Relaxed surfaces of Ca2NaLu2LiSi2O8F4 (I41/acd)

Miller indices refer to the conventional cell with roughly a = 12.5 Å, c = 12.7 Å. A slab's termination, or an adsorbate's site, needn't be the most stable one. Unless it was free, the lattice is the bulk crystal's, which may come from another functional.

A (001) slab (16 Ca, 32 F, 8 Li, 16 Lu, 8 Na, 64 O and 16 Si atoms), relaxed in r2SCAN with the first 68 atoms held:
160
Lattice="12.4839 0 0 0 12.4839 0 0 0 27.9298" pbc="T T F"
O 3.679 1.113 11.726
O 8.804 5.129 11.726
O 2.562 7.355 11.726
O 9.921 11.371 11.726
F 7.384 2.323 12.07
F 5.1 3.919 12.07
F 11.342 8.565 12.07
F 1.142 10.161 12.07
Ca 1.565 0 12.379
Si 4.712 0 12.379
Ca 7.806 0 12.379
Si 10.954 0 12.379
Lu 3.121 3.121 12.379
Lu 9.363 3.121 12.379
Si 1.53 6.242 12.379
Ca 4.677 6.242 12.379
Si 7.772 6.242 12.379
Ca 10.919 6.242 12.379
Lu 3.121 9.363 12.379
Lu 9.363 9.363 12.379
F 1.142 2.323 12.687
F 11.342 3.919 12.687
F 5.1 8.565 12.687
F 7.384 10.161 12.687
O 9.921 1.113 13.031
O 2.562 5.129 13.031
O 8.804 7.355 13.031
O 3.679 11.371 13.031
O 5.747 0.554 13.519
O 6.737 5.688 13.519
O 0.495 6.796 13.519
O 11.989 11.93 13.519
Li 0 3.121 13.965
Na 6.242 3.121 13.965
Na 0 9.363 13.965
Li 6.242 9.363 13.965
O 3.675 2.626 14.411
O 8.809 3.616 14.411
O 2.567 8.868 14.411
O 9.917 9.858 14.411
O 2.008 0.558 14.899
O 10.476 5.683 14.899
O 4.234 6.8 14.899
O 8.25 11.925 14.899
F 11.686 1.979 15.243
F 0.798 4.263 15.243
F 7.04 8.221 15.243
F 5.444 10.505 15.243
Lu 0 0 15.551
Lu 6.242 0 15.551
Si 3.121 1.591 15.551
Ca 9.363 1.556 15.551
Ca 3.121 4.686 15.551
Si 9.363 4.651 15.551
Lu 0 6.242 15.551
Lu 6.242 6.242 15.551
Si 3.121 7.833 15.551
Ca 9.363 7.798 15.551
Ca 3.121 10.927 15.551
Si 9.363 10.893 15.551
F 7.04 1.979 15.86
F 5.444 4.263 15.86
F 11.686 8.221 15.86
F 0.798 10.505 15.86
O 4.234 0.558 16.204
O 8.25 5.683 16.204
O 2.008 6.8 16.204
O 10.476 11.925 16.204
Na 0.049 9.346 7.781
O 3.712 3.772 8.045
O 2.408 9.807 8.031
Li 5.407 9.986 7.954
O 8.584 2.425 8.177
O 10.245 8.769 8.173
O 4.409 11.6 8.489
O 8.371 6.75 8.629
F 7.065 10.668 8.554
O 10.41 0.413 8.654
O 2.031 5.834 8.674
F 5.387 8.273 8.697
F 11.482 4.355 8.794
F 0.863 2.035 8.914
Ca 3.155 1.888 9.062
Ca 9.2 4.415 9.086
Si 3.042 10.859 9.077
Si 9.271 1.469 9.237
Si 3.204 4.773 9.165
Si 9.511 7.788 9.224
Ca 9.475 10.779 9.174
Lu 6.192 0.043 9.307
Lu 12.41 0.207 9.289
Lu 0.035 6.086 9.326
Lu 6.373 6.384 9.271
Ca 2.99 7.869 9.254
F 0.668 8.14 9.525
F 11.87 10.621 9.484
F 5.393 1.941 9.569
F 6.954 4.395 9.564
O 2.015 12.058 9.559
O 4.33 5.849 9.788
O 8.204 0.386 9.951
O 10.573 6.771 9.979
O 8.826 8.853 10.325
O 3.536 9.894 10.34
O 9.9 2.498 10.382
O 2.665 3.763 10.378
Na 12.435 3.148 10.739
Li 6.213 3.168 10.714
Na 6.301 9.369 10.812
Li 12.465 9.36 10.78
O 5.737 11.894 11.232
O 12.018 0.58 11.266
O 0.494 5.621 11.271
O 6.74 6.861 11.251
O 2.507 2.63 16.662
O 9.989 3.609 16.654
O 3.707 8.878 16.679
O 8.78 9.865 16.691
Li 6.297 3.132 17.132
Na 0.034 3.152 17.12
Li 0.019 9.346 17.235
Na 6.283 9.376 17.281
O 0.595 0.528 17.547
O 11.935 5.634 17.579
O 5.669 6.698 17.597
O 6.813 12.052 17.586
O 3.504 5.067 17.98
O 9.929 7.455 18.016
O 8.945 1.225 18.065
F 5.092 2.411 18.38
F 7.502 3.789 18.43
F 1.224 8.539 18.365
F 11.332 10.178 18.422
O 2.445 11.207 18.353
Lu 3.09 3.068 18.574
Lu 9.544 3.238 18.611
Si 7.855 0.151 18.741
Si 4.613 6.074 18.721
Ca 7.647 6.156 18.738
Si 10.907 6.31 18.726
Lu 3.212 9.205 18.664
Lu 9.336 9.453 18.65
Ca 11.011 12.408 18.72
Si 1.55 0.015 18.814
Ca 4.866 0.067 18.788
Ca 1.351 6.325 18.864
F 5.007 10.284 19.017
F 7.54 8.419 19.101
O 2.725 1.103 19.264
F 11.308 2.261 19.298
O 9.767 5.221 19.257
O 3.612 7.224 19.343
O 8.877 11.458 19.279
F 1.242 3.678 19.422
O 5.557 5.265 19.744
O 6.876 0.849 19.813
O 11.902 6.822 19.85
O 0.46 12.48 20
Na 6.282 3.084 20.149
Li 0.448 1.926 20.163

A (110) slab (16 Ca, 32 F, 8 Li, 16 Lu, 8 Na, 64 O and 16 Si atoms), relaxed in r2SCAN:
160
Lattice="10.8711 0 0 -3.4647 10.3042 0 0 0 32.8948" pbc="T T F"
O 2.643 10.298 7.407
F -0.797 5.876 7.45
Na 0.91 8.909 7.704
O 5.2 10.148 7.999
Si 3.694 9.632 8.424
O 0.307 0.773 8.522
F -1.044 9.119 8.485
O 3.774 1.746 8.616
Lu 5.895 1.806 8.584
Ca -1.251 4.129 8.577
Li -1.122 7.202 8.735
O 3.657 8.057 8.693
O 7.602 3.112 8.876
Ca 2.464 6.125 8.907
Si 6.496 10.178 8.971
F 6.906 8.608 9.12
Li 3.263 3.338 9.266
O 1.492 3.937 9.399
Lu 2.208 0.645 9.515
O 0.666 7.202 9.452
F 4.202 4.853 9.824
F 8.632 5.924 9.832
O 6.748 0.132 9.875
Na 6.524 4.98 10.013
O 9.425 0.213 10.476
F 5.664 2.387 10.644
Si 0.933 3.462 10.856
O -0.677 3.817 10.882
Ca 8.193 2.25 10.964
Si 1.045 7.48 11
Ca 4.524 8.508 11.016
O 1.044 1.844 11.12
O 2.606 6.928 11.138
F -1.913 9.488 11.197
F 3.478 1.224 11.359
O 0.941 9.035 11.404
Lu 5.444 0.526 11.901
Lu -1.71 5.501 11.891
O 5.527 6.569 11.904
O 1.92 4.084 12.021
Lu 3.749 5.289 11.994
O 0.026 6.738 12.043
O 7.393 4.214 12.059
Lu 10.793 0.222 12.171
O 6.136 8.873 12.805
F 3.367 9.343 12.766
O 6.805 1.885 12.945
F 9.547 1.748 12.954
O 8.055 7.013 12.989
O 4.858 3.779 13.089
Si 6.443 7.297 13.068
Ca -0.661 8.793 13.104
Ca 2.671 2.151 13.239
Si 6.486 3.463 13.197
O 4.331 0.423 13.824
O 1.258 0.268 13.89
F -1.198 4.737 13.874
F 3.238 6.109 13.913
Li 2.85 8.052 14.089
Na 0.991 5.45 14.223
Na 8.033 0.402 14.269
Li -0.88 2.928 14.314
F 1.026 7.784 14.441
F 0.994 3.126 14.549
O 6.016 6.799 14.58
O 6.876 3.996 14.711
Ca 8.275 6.049 15.279
Si 4.614 0.938 15.362
O 3.723 2.331 15.443
Ca 4.623 4.771 15.354
O -1.693 8.554 15.389
Si -2.538 9.968 15.396
F 3.779 8.903 15.527
F 9.077 1.989 15.696
O 6.752 9.708 15.692
O 6.171 1.217 15.768
O -0.418 5.912 16.349
Lu 5.572 8.027 16.341
O 2.473 4.938 16.443
Lu 0.158 8.013 16.394
O 1.315 0.76 16.546
Lu 1.89 2.861 16.501
O 0.741 10.09 16.452
Lu 7.305 2.875 16.554
O 4.438 6.369 17.127
O 8.484 4.556 17.203
F 7.345 7.141 17.199
F 5.511 3.751 17.368
O 0.039 3.402 17.506
Si -0.806 4.816 17.499
Si 2.881 6.09 17.533
O 1.99 7.483 17.452
Ca 2.89 9.923 17.541
Ca 10.007 0.897 17.616
O 5.143 9.148 18.183
O 7.749 1.646 18.315
F -0.739 8.278 18.346
F 2.758 2.631 18.454
Na 6.301 5.554 18.626
Li -2.613 8.08 18.581
Na 2.723 0.297 18.672
Li 4.582 2.9 18.806
F 4.97 0.957 18.982
O -0.475 5.42 19.005
F -2.93 9.889 19.02
O 2.599 5.575 19.07
Ca 0.938 7.303 19.656
Si 4.753 8.615 19.698
Si 8.176 2.145 19.826
Ca 1.072 3.64 19.791
O 3.125 8.931 19.806
O 9.788 1.861 19.906
F 7.815 6.9 19.941
O 5.073 7.037 19.95
O 7.868 3.721 20.09
F 5.099 4.191 20.128
Lu 9.061 5.374 20.724
O 5.661 9.366 20.836
Lu 5.481 0.137 20.9
O 1.758 1.586 20.852
O 0.188 9.237 20.874
Lu 0.022 0.349 21.004
O 7.259 1.417 20.991
Lu 3.712 5.678 20.994
O 2.674 3.883 21.491
F 1.745 6.376 21.536
F -0.181 4.336 21.698
O 4.338 1.776 21.757
O -0.688 6.996 21.775
Si 2.777 2.328 21.895
Ca 6.256 3.356 21.879
Ca 6.461 7.402 21.931
Si -0.8 8.614 22.039
O -2.41 8.969 22.013
F 3.932 7.539 22.251
O 7.693 5.365 22.418
Na 4.792 10.132 22.882
O 5.015 5.284 23.02
F 10.364 0.772 23.063
F 2.47 10.005 23.071
O 2.398 2.05 23.443
Lu 0.475 5.797 23.38
O -0.24 9.089 23.496
Li 1.53 8.49 23.629
F 8.638 3.455 23.775
Si 8.229 5.026 23.924
Ca 4.197 0.973 23.987
O 5.87 8.265 24.019
Li 0.611 2.05 24.16
O 5.389 2.905 24.202
O 2.041 6.898 24.279
Lu 4.163 6.958 24.311
Ca -2.983 9.281 24.317
F 0.688 3.967 24.409
O -1.425 5.925 24.373
Si 5.426 4.48 24.471
O 6.932 4.996 24.896
Na 2.642 3.757 25.19
F 0.935 0.724 25.445
O 4.375 5.145 25.488

A (001) slab (16 Ca, 32 F, 8 Li, 16 Lu, 8 Na, 64 O and 16 Si atoms), relaxed in r2SCAN with the first 64 atoms held:
160
Lattice="12.4839 0 0 0 12.4839 0 0 0 27.4835" pbc="T T F"
O 8.804 1.113 11.726
O 3.679 5.129 11.726
O 9.921 7.355 11.726
O 2.562 11.371 11.726
F 5.1 2.323 12.07
F 7.384 3.919 12.07
F 1.142 8.565 12.07
F 11.342 10.161 12.07
Si 1.53 0 12.379
Ca 4.677 0 12.379
Si 7.772 0 12.379
Ca 10.919 0 12.379
Lu 3.121 3.121 12.379
Lu 9.363 3.121 12.379
Ca 1.565 6.242 12.379
Si 4.712 6.242 12.379
Ca 7.806 6.242 12.379
Si 10.954 6.242 12.379
Lu 3.121 9.363 12.379
Lu 9.363 9.363 12.379
F 11.342 2.323 12.687
F 1.142 3.919 12.687
F 7.384 8.565 12.687
F 5.1 10.161 12.687
O 2.562 1.113 13.031
O 9.921 5.129 13.031
O 3.679 7.355 13.031
O 8.804 11.371 13.031
O 6.737 0.554 13.519
O 5.747 5.688 13.519
O 11.989 6.796 13.519
O 0.495 11.93 13.519
Li 0 3.121 13.965
Na 6.242 3.121 13.965
Na 0 9.363 13.965
Li 6.242 9.363 13.965
O 8.809 2.626 14.411
O 3.675 3.616 14.411
O 9.917 8.868 14.411
O 2.567 9.858 14.411
O 10.476 0.558 14.899
O 2.008 5.683 14.899
O 8.25 6.8 14.899
O 4.234 11.925 14.899
F 0.798 1.979 15.243
F 11.686 4.263 15.243
F 5.444 8.221 15.243
F 7.04 10.505 15.243
Lu 0 0 15.551
Lu 6.242 0 15.551
Ca 3.121 1.556 15.551
Si 9.363 1.591 15.551
Si 3.121 4.651 15.551
Ca 9.363 4.686 15.551
Lu 0 6.242 15.551
Lu 6.242 6.242 15.551
Ca 3.121 7.798 15.551
Si 9.363 7.833 15.551
Si 3.121 10.893 15.551
Ca 9.363 10.927 15.551
F 5.444 1.979 15.86
F 7.04 4.263 15.86
F 0.798 8.221 15.86
F 11.686 10.505 15.86
Li 0 3.121 7.608
Li 6.242 9.363 7.608
Na 6.242 3.121 7.757
Na 0 9.363 7.757
O 3.937 2.577 8.051
O 8.547 3.665 8.051
O 2.305 8.818 8.051
O 10.179 9.907 8.051
O 2.022 0.585 8.527
F 11.582 1.884 8.461
F 0.902 4.358 8.461
O 10.462 5.657 8.527
O 4.22 6.826 8.527
F 7.144 8.125 8.461
F 5.34 10.6 8.461
O 8.264 11.899 8.527
Si 3.228 1.58 9.104
Si 9.256 4.662 9.104
Si 3.014 7.822 9.104
Si 9.47 10.904 9.104
Ca 9.232 1.645 9.236
Ca 3.252 4.597 9.236
Ca 9.494 7.887 9.236
Ca 2.99 10.839 9.236
Lu 0.083 0.139 9.305
Lu 12.401 6.103 9.305
Lu 6.159 6.381 9.305
Lu 6.325 12.345 9.305
F 6.915 1.881 9.475
F 5.569 4.361 9.475
F 11.811 8.123 9.475
F 0.673 10.603 9.475
O 4.284 0.445 9.731
O 8.2 5.797 9.731
O 1.958 6.686 9.731
O 10.526 12.039 9.731
O 2.615 2.609 10.255
O 9.869 3.633 10.255
O 3.627 8.851 10.255
O 8.857 9.875 10.255
Li 6.242 3.121 10.855
Li 0 9.363 10.855
Na 0 3.121 10.976
Na 6.242 9.363 10.976
O 0.507 0.627 11.217
O 11.976 5.615 11.217
O 5.735 6.869 11.217
O 6.749 11.857 11.217
O 8.225 0.569 16.082
O 4.259 5.673 16.082
O 10.501 6.811 16.082
O 1.983 11.915 16.082
O 9.932 2.632 16.659
O 2.552 3.609 16.659
O 8.794 8.874 16.659
O 3.69 9.851 16.659
Li 6.242 3.121 17.196
Li 0 9.363 17.196
O 11.907 0.555 17.527
Na 0 3.121 17.45
O 0.577 5.686 17.527
O 6.819 6.797 17.527
Na 6.242 9.363 17.45
O 5.665 11.928 17.527
O 3.607 1.19 17.841
O 8.877 5.051 17.841
O 2.635 7.432 17.841
O 9.849 11.293 17.841
F 7.401 2.32 18.295
F 5.083 3.922 18.295
F 11.325 8.562 18.295
F 1.159 10.164 18.295
Si 4.559 0.076 18.622
Lu 9.343 3.071 18.635
Lu 3.141 3.171 18.635
Si 7.925 6.166 18.622
Si 1.683 6.318 18.622
Lu 9.383 9.313 18.635
Lu 3.101 9.413 18.635
Si 10.801 12.408 18.622
Ca 7.49 0.109 18.944
Ca 4.994 6.133 18.944
Ca 11.235 6.351 18.944
Ca 1.248 12.375 18.944
O 9.716 1.04 19.156
F 1.334 2.2 19.169
F 11.15 4.042 19.169
O 2.768 5.202 19.156
O 9.01 7.281 19.156
F 4.908 8.442 19.169
F 7.576 10.284 19.169
O 3.474 11.444 19.156
O 5.478 0.715 19.756
O 7.006 5.527 19.756
O 0.764 6.957 19.756
O 11.72 11.769 19.756

A (100) slab (16 Ca, 32 F, 8 Li, 16 Lu, 8 Na, 64 O and 16 Si atoms), relaxed in r2SCAN with the first 68 atoms held:
160
Lattice="12.4839 0 0 0 12.6898 0 0 0 28.2784" pbc="T T F"
Ca 0 3.172 11.747
Si 6.242 3.172 11.712
Si 0 9.517 11.712
Ca 6.242 9.517 11.747
O 0.558 0.652 12.19
O 11.925 5.692 12.19
O 5.683 6.997 12.19
O 6.8 12.037 12.19
O 8.868 1.14 12.749
O 5.129 2.52 12.745
O 7.355 3.825 12.745
O 3.616 5.205 12.749
O 9.858 7.485 12.749
O 1.113 8.865 12.745
O 11.371 10.17 12.745
O 2.626 11.55 12.749
Si 1.591 0 13.303
Ca 4.686 0 13.303
Si 7.833 0 13.303
Ca 10.927 0 13.303
Lu 3.121 3.172 13.303
Lu 9.363 3.172 13.303
Ca 1.556 6.345 13.303
Si 4.651 6.345 13.303
Ca 7.798 6.345 13.303
Si 10.893 6.345 13.303
Lu 3.121 9.517 13.303
Lu 9.363 9.517 13.303
O 2.626 1.14 13.858
O 11.371 2.52 13.862
O 1.113 3.825 13.862
O 9.858 5.205 13.858
O 3.616 7.485 13.858
O 7.355 8.865 13.862
O 5.129 10.17 13.862
O 8.868 11.55 13.858
O 6.8 0.652 14.416
O 5.683 5.692 14.416
O 11.925 6.997 14.416
O 0.558 12.037 14.416
Si 0 3.172 14.895
Ca 6.242 3.172 14.86
Ca 0 9.517 14.86
Si 6.242 9.517 14.895
F 8.565 2.864 15.282
F 3.919 3.481 15.282
F 10.161 9.209 15.282
F 2.323 9.826 15.282
F 10.505 0.309 15.626
F 1.979 6.036 15.626
F 8.221 6.654 15.626
F 4.263 12.381 15.626
O 0.554 2.033 15.929
O 11.93 4.312 15.929
O 5.688 8.378 15.929
O 6.796 10.657 15.929
Lu 0 0 16.424
Lu 6.242 0 16.424
Na 3.121 1.586 16.424
Li 9.363 1.586 16.424
Li 3.121 4.759 16.424
Na 9.363 4.759 16.424
Lu 0 6.345 16.424
Lu 6.242 6.345 16.424
Na 3.121 7.931 16.424
Li 9.363 7.931 16.424
Li 3.121 11.104 16.424
Na 9.363 11.104 16.424
O 1.337 2.752 7.917
O 11.147 3.593 7.917
O 4.905 9.097 7.917
O 7.579 9.937 7.917
Li 2.317 1.32 8.063
Li 10.167 5.025 8.063
Li 3.925 7.665 8.063
Li 8.559 11.37 8.063
F 5.392 1.198 8.507
F 7.092 5.146 8.507
F 0.85 7.543 8.507
F 11.634 11.491 8.507
Si 0 3.172 8.69
Si 6.242 9.517 8.69
Ca 6.242 3.172 8.808
Ca 0 9.517 8.808
F 8.206 0.192 8.997
F 4.278 6.153 8.997
F 10.52 6.537 8.997
F 1.964 12.498 8.997
O 12.08 1.948 9.768
O 0.404 4.397 9.768
O 6.646 8.293 9.768
O 5.838 10.742 9.768
Lu 6.361 0.039 10.129
Na 9.679 1.608 10.066
Na 2.805 4.737 10.066
Lu 6.122 6.305 10.129
Lu 12.364 6.384 10.129
Na 9.047 7.952 10.066
Na 3.437 11.082 10.066
Lu 0.12 12.65 10.129
O 6.945 2.121 10.692
O 5.539 4.224 10.692
O 11.781 8.466 10.692
O 0.703 10.568 10.692
F 4.435 0.21 11.067
F 8.049 6.135 11.067
F 1.807 6.554 11.067
F 10.677 12.48 11.067
F 2.273 3.017 11.411
F 10.211 3.328 11.411
F 3.969 9.362 11.411
F 8.515 9.673 11.411
O 5.669 1.997 17.088
O 6.815 4.348 17.088
O 0.573 8.342 17.088
O 11.911 10.692 17.088
F 8.213 0.358 17.366
F 4.271 5.987 17.366
F 10.513 6.703 17.366
F 1.971 12.332 17.366
Ca 0 3.172 17.858
Ca 6.242 9.517 17.858
Si 6.242 3.172 18.039
Si 0 9.517 18.039
O 11.508 1.021 18.222
O 0.976 5.324 18.222
O 7.218 7.366 18.222
O 5.266 11.669 18.222
F 2.146 2.387 18.289
F 10.338 3.958 18.289
F 4.096 8.732 18.289
F 8.388 10.303 18.289
O 7.431 2.617 19.045
O 5.053 3.728 19.045
O 11.295 8.962 19.045
O 1.189 10.073 19.045
Ca 8.006 0.419 19.65
Ca 4.478 5.926 19.65
Ca 10.72 6.764 19.65
Ca 1.764 12.271 19.65
Si 11.1 0.659 19.783
Lu 3.447 2.727 19.842
Lu 9.037 3.618 19.842
Si 1.384 5.686 19.783
Si 7.626 7.004 19.783
Lu 2.795 9.072 19.842
Lu 9.689 9.963 19.842
Si 4.858 12.031 19.783
O 3.835 0.665 19.882
O 8.649 5.68 19.882
O 2.407 7.01 19.882
O 10.077 12.025 19.882
O 10.031 1.836 20.296
O 2.452 4.509 20.296
O 8.694 8.181 20.296
O 3.789 10.854 20.296
O 12.473 0.441 20.575
O 0.011 5.904 20.575
O 6.253 6.786 20.575
O 6.231 12.248 20.575

A (112) slab (16 Ca, 32 F, 8 Li, 16 Lu, 8 Na, 64 O and 16 Si atoms), relaxed in r2SCAN with the first 60 atoms held:
160
Lattice="10.8711 0 0 0 17.6548 0 0 0 25.4928" pbc="T T F"
O 6.584 0.042 10.832
O 1.148 8.786 10.832
Na 8.034 2.207 11.324
Lu 5.316 4.414 11.324
Lu 10.752 4.414 11.324
Na 2.599 6.621 11.324
Na 8.034 11.034 11.324
O 4.103 11.426 11.256
Lu 5.316 13.241 11.324
Lu 10.752 13.241 11.324
O 9.539 15.056 11.256
Na 2.599 15.448 11.324
O 1.094 11.426 11.392
O 6.529 15.056 11.392
O 9.484 0.042 11.817
O 4.049 8.786 11.817
Ca 0.779 1.106 11.97
Ca 6.215 7.721 11.97
Si 0.759 9.909 11.955
Si 6.195 16.573 11.955
F 5.814 2.45 12.062
F 0.379 6.377 12.062
O 10.053 9.569 12.225
O 4.617 16.913 12.225
O 8.963 4.372 12.542
O 3.528 4.455 12.542
F 6.731 12.406 12.721
F 1.295 14.076 12.721
O 3.013 1.815 12.772
O 8.449 7.013 12.772
O 0.974 3.389 12.913
O 6.409 5.439 12.913
F 7.126 9.662 13.005
O 9.532 12.499 12.95
O 4.096 13.983 12.95
F 1.69 16.82 13.005
Si 2.586 3.332 13.269
Si 8.022 5.495 13.269
Ca 2.566 12.135 13.254
Ca 8.002 14.347 13.254
O 1.61 9.852 13.371
O 7.046 16.63 13.371
F 8.042 1.964 13.663
F 2.607 6.864 13.663
Lu 3.465 0 13.9
Lu 8.9 0 13.9
Li 6.182 2.207 13.9
Li 0.747 6.621 13.9
Lu 3.465 8.827 13.9
Lu 8.9 8.827 13.9
Li 6.182 11.034 13.9
Li 0.747 15.448 13.9
F 4.323 10.791 14.137
F 9.758 15.691 14.137
O 10.755 1.025 14.429
O 5.319 7.803 14.429
Ca 9.799 3.307 14.546
Ca 4.363 5.52 14.546
Si 9.779 12.159 14.531
Si 4.343 14.323 14.531
O 6.74 10.711 7.681
O 1.304 15.771 7.681
F 0.001 1.119 7.8
O 2.152 3.741 7.768
O 7.588 5.086 7.768
F 5.437 7.708 7.8
O 4.419 12.257 7.907
O 9.855 14.226 7.907
Ca 6.167 3.324 8.205
Ca 0.732 5.504 8.205
Si 5.856 11.838 8.321
Si 0.421 14.644 8.321
F 0.838 10.794 8.396
F 6.273 15.689 8.396
O 5.456 1.243 8.501
O 0.02 7.584 8.501
Lu 1.528 0.046 8.663
F 8.112 1.923 8.668
F 2.677 6.904 8.668
Lu 6.964 8.782 8.663
Lu 7.05 0.036 8.802
Li 9.874 2.213 8.764
Li 4.438 6.614 8.764
Lu 1.615 8.791 8.802
Li 9.881 11.055 8.826
Li 4.446 15.427 8.826
Si 2.559 3.402 9.27
Si 7.995 5.426 9.27
Ca 2.658 12.027 9.324
Ca 8.093 14.455 9.324
O 3.48 9.82 9.351
O 8.915 16.663 9.351
F 8.846 9.629 9.462
O 6.518 12.687 9.514
O 1.083 13.796 9.514
F 3.41 16.853 9.462
O 4.176 3.589 9.645
O 9.611 5.238 9.645
O 2.225 1.822 9.76
O 7.661 7.006 9.76
F 9.282 12.379 10.008
F 3.847 14.103 10.008
O 7.092 4.34 10.149
O 1.656 4.487 10.149
O 5.968 9.602 10.331
O 0.532 16.88 10.331
Ca 4.414 1.149 10.512
Ca 9.85 7.678 10.512
F 10.258 2.418 10.595
F 4.822 6.41 10.595
Si 4.375 9.895 10.688
Si 9.81 16.587 10.688
F 5.283 0.817 14.724
F 10.718 8.01 14.724
O 2.865 3.667 14.848
O 8.301 5.16 14.848
O 0.496 12.222 14.935
O 5.932 14.26 14.935
O 9.34 10.644 15.046
O 3.904 15.838 15.046
F 5.71 3.572 15.26
F 0.274 5.255 15.26
O 3.433 13.191 15.273
O 8.868 13.291 15.273
O 2.325 0.748 15.621
O 7.761 8.08 15.621
F 6.406 11.414 15.639
F 0.97 15.068 15.639
Ca 0.687 10.024 15.738
Ca 6.122 16.458 15.738
O 8.146 0.045 15.93
Si 0.704 1.052 15.875
Si 6.139 7.775 15.875
O 2.711 8.782 15.93
O 0.401 2.597 16.328
O 5.837 6.231 16.328
Na 4.294 2.062 16.437
Na 9.73 6.766 16.437
Lu 1.765 4.152 16.537
Lu 7.201 4.675 16.537
Na 4.261 10.617 16.626
Lu 7.23 13.207 16.579
Lu 1.795 13.275 16.579
Na 9.696 15.865 16.626
O 8.038 2.644 16.672
O 2.602 6.184 16.672
Si 7.442 1.202 16.761
Si 2.007 7.626 16.761
O 5.673 8.912 16.896
O 0.238 17.57 16.896
Ca 7.615 10.037 17.082
F 2.046 11.21 17.11
F 7.482 15.272 17.11
Ca 2.179 16.445 17.082
O 6.062 0.772 17.333
O 0.626 8.056 17.333
F 3.17 3.333 17.773
F 8.606 5.495 17.773
O 7.731 11.926 17.979
O 2.296 14.556 17.979
